Relaxed structures: R-3m GeSb2Te4(0001) on P-3m1 SrMg2Bi2(0001)

4 cells of GeSb2Te4(0001) on 3 of SrMg2Bi2(0001), with [11-20] along [1-100]; the film is strained by −2.5% and −2.5% in the plane and +2.7% along its normal. The learned potential PET-MAD placed the film on the substrate, for up to three pairs of terminations. DFT then relaxed up to 6 Å on each side of the interface, with the rest of the substrate held and the rest of the film rigid, and the same atoms of each slab alone.

The interface (18 Bi, 8 Ge, 18 Mg, 16 Sb, 9 Sr and 32 Te atoms), relaxed in r2SCAN+rVV10:
101
Lattice="0 8.3066 0 -7.1937 -4.1533 0 0 0 64" pbc="T T F"
Mg -4.798 -2.765 7.323
Mg -2.4 1.388 7.323
Mg -0.003 5.541 7.323
Bi -2.398 -1.383 7.895
Bi -4.796 2.771 7.895
Bi 0 2.771 7.895
Sr -7.19 -4.151 10.024
Sr -4.792 0.002 10.024
Sr -2.394 4.156 10.024
Bi -4.796 -2.769 12.053
Bi -2.398 1.384 12.053
Bi 0 5.538 12.053
Mg -2.398 -1.384 13.014
Mg -4.796 2.769 13.014
Mg 0 2.769 13.014
Mg -4.796 -2.769 15.004
Mg -2.398 1.384 15.004
Mg 0 5.538 15.004
Bi -2.398 -1.384 15.965
Bi -4.796 2.769 15.965
Bi 0 2.769 15.965
Sr -4.796 0 17.979
Sr 0 0 17.979
Sr -2.398 4.153 17.979
Bi -4.796 -2.769 19.992
Bi -2.398 1.384 19.992
Bi 0 5.538 19.992
Mg -2.398 -1.384 20.953
Mg -4.796 2.769 20.953
Mg 0 2.769 20.953
Mg -4.796 -2.769 22.943
Mg -2.398 1.384 22.943
Mg 0 5.538 22.943
Bi -2.398 -1.384 23.904
Bi -4.796 2.769 23.904
Bi 0 2.769 23.904
Sr -4.796 -0.002 25.892
Sr -2.399 4.151 25.936
Sr -0.002 8.304 25.925
Bi -4.806 -2.747 27.987
Bi -7.168 1.371 27.996
Bi -2.42 1.363 27.992
Mg -4.788 2.771 28.787
Mg -0.007 2.765 28.787
Mg -2.397 6.906 28.786
Te -4.769 -0.032 31.536
Te -1.152 2.059 31.497
Te -4.799 4.099 31.495
Te -1.226 6.232 31.496
Sb -6.068 -2.062 33.325
Sb -2.426 -0.148 33.339
Sb -5.913 2.049 33.3
Sb -2.398 4.093 33.251
Te -3.617 2.067 35.334
Te -0.003 4.094 35.332
Te -3.563 6.201 35.343
Te -7.182 4.119 35.369
Ge -4.797 -0.049 37.062
Ge -1.2 2.028 37.062
Ge -4.797 4.104 37.062
Ge -1.2 6.181 37.062
Te -5.996 -2.123 38.79
Te -2.4 -0.046 38.79
Te -5.996 2.03 38.79
Te -2.4 4.107 38.79
Sb -3.598 2.027 40.848
Sb -0.001 4.104 40.848
Sb -3.598 6.181 40.848
Sb -0.001 8.257 40.848
Te -4.797 -0.046 42.593
Te -1.2 2.03 42.593
Te -4.797 4.107 42.593
Te -1.2 6.184 42.593
Te -5.995 -2.124 45.646
Te -2.398 -0.047 45.646
Te -5.995 2.029 45.646
Te -2.398 4.106 45.646
Sb -3.597 2.03 47.393
Sb 0 4.106 47.393
Sb -3.597 6.183 47.393
Sb 0 8.26 47.393
Te -4.797 -0.047 49.452
Te -1.2 2.03 49.452
Te -4.797 4.106 49.452
Te -1.2 6.183 49.452
Ge -5.996 -2.126 51.182
Ge -2.399 -0.049 51.182
Ge -5.996 2.028 51.182
Ge -2.399 4.104 51.182
Te -3.598 2.032 52.877
Te -0.001 4.109 52.877
Te -3.598 6.186 52.877
Te -0.001 8.262 52.877
Sb -4.792 -0.048 54.938
Sb -1.195 2.029 54.938
Sb -4.792 4.106 54.938
Sb -1.195 6.182 54.938
Te -5.994 -2.123 56.682
Te -2.397 -0.046 56.682
Te -5.994 2.03 56.682
Te -2.397 4.107 56.682

The strained slab of R-3m GeSb2Te4(0001) alone (8 Ge, 16 Sb and 32 Te atoms), relaxed in r2SCAN+rVV10:
56
Lattice="0 8.3066 0 -7.1937 -4.1533 0 0 0 38.4" pbc="T T F"
Te -4.783 -0.02 6.639
Te -1.187 2.057 6.64
Te -4.783 4.134 6.639
Te -1.186 6.21 6.639
Sb -6 -2.129 8.383
Sb -2.404 -0.052 8.383
Sb -6 2.025 8.383
Sb -2.404 4.101 8.383
Te -7.184 -0.024 10.431
Te -3.587 2.053 10.431
Te -7.184 4.129 10.431
Te -3.587 6.206 10.431
Ge -4.797 -0.045 12.145
Ge -1.2 2.031 12.145
Ge -4.797 4.108 12.145
Ge -1.2 6.185 12.145
Te -5.997 -2.119 13.873
Te -2.4 -0.043 13.873
Te -5.997 2.034 13.873
Te -2.4 4.111 13.873
Sb -3.598 2.031 15.931
Sb -0.001 4.108 15.931
Sb -3.598 6.184 15.931
Sb -0.001 8.261 15.931
Te -4.797 -0.043 17.676
Te -1.2 2.034 17.676
Te -4.797 4.111 17.676
Te -1.2 6.187 17.676
Te -5.995 -2.12 20.728
Te -2.399 -0.044 20.728
Te -5.995 2.033 20.728
Te -2.399 4.11 20.728
Sb -3.597 2.033 22.476
Sb -0.001 4.11 22.476
Sb -3.597 6.187 22.476
Sb -0.001 8.263 22.476
Te -4.798 -0.043 24.535
Te -1.201 2.033 24.535
Te -4.798 4.11 24.535
Te -1.201 6.187 24.535
Ge -5.996 -2.122 26.265
Ge -2.399 -0.045 26.265
Ge -5.996 2.031 26.265
Ge -2.399 4.108 26.265
Te -3.598 2.036 27.96
Te -0.001 4.113 27.96
Te -3.598 6.189 27.96
Te -0.001 8.266 27.96
Sb -4.792 -0.044 30.02
Sb -1.195 2.033 30.02
Sb -4.792 4.109 30.02
Sb -1.195 6.186 30.02
Te -5.994 -2.119 31.764
Te -2.397 -0.043 31.764
Te -5.994 2.034 31.764
Te -2.397 4.111 31.764
